Relaxed crystal structures

SbTeI (R3m), relaxed in HSE06+D3:
{"group": "R3m", "cell": {"a": 4.157, "c": 20.411}, "sites": [["Sb", "3a", 0, 0, 0], ["Te", "3a", 0, 0, 0.2506], ["I", "3a", 0, 0, 0.7682]]}

LiGeAs (R3m), relaxed in HSE06+D3:
{"group": "R3m", "cell": {"a": 3.707, "c": 14.073}, "sites": [["Li", "3a", 0, 0, 0], ["Ge", "3a", 0, 0, 0.2082], ["As", "3a", 0, 0, 0.7852]]}

KGeAs (R3m), relaxed in HSE06+D3:
{"group": "R3m", "cell": {"a": 3.802, "c": 18.542}, "sites": [["K", "3a", 0, 0, 0], ["Ge", "3a", 0, 0, 0.1973], ["As", "3a", 0, 0, 0.7991]]}

KSnAs (R3m), relaxed in HSE06+D3:
{"group": "R3m", "cell": {"a": 4.016, "c": 19.208}, "sites": [["K", "3a", 0, 0, 0], ["Sn", "3a", 0, 0, 0.1925], ["As", "3a", 0, 0, 0.7894]]}
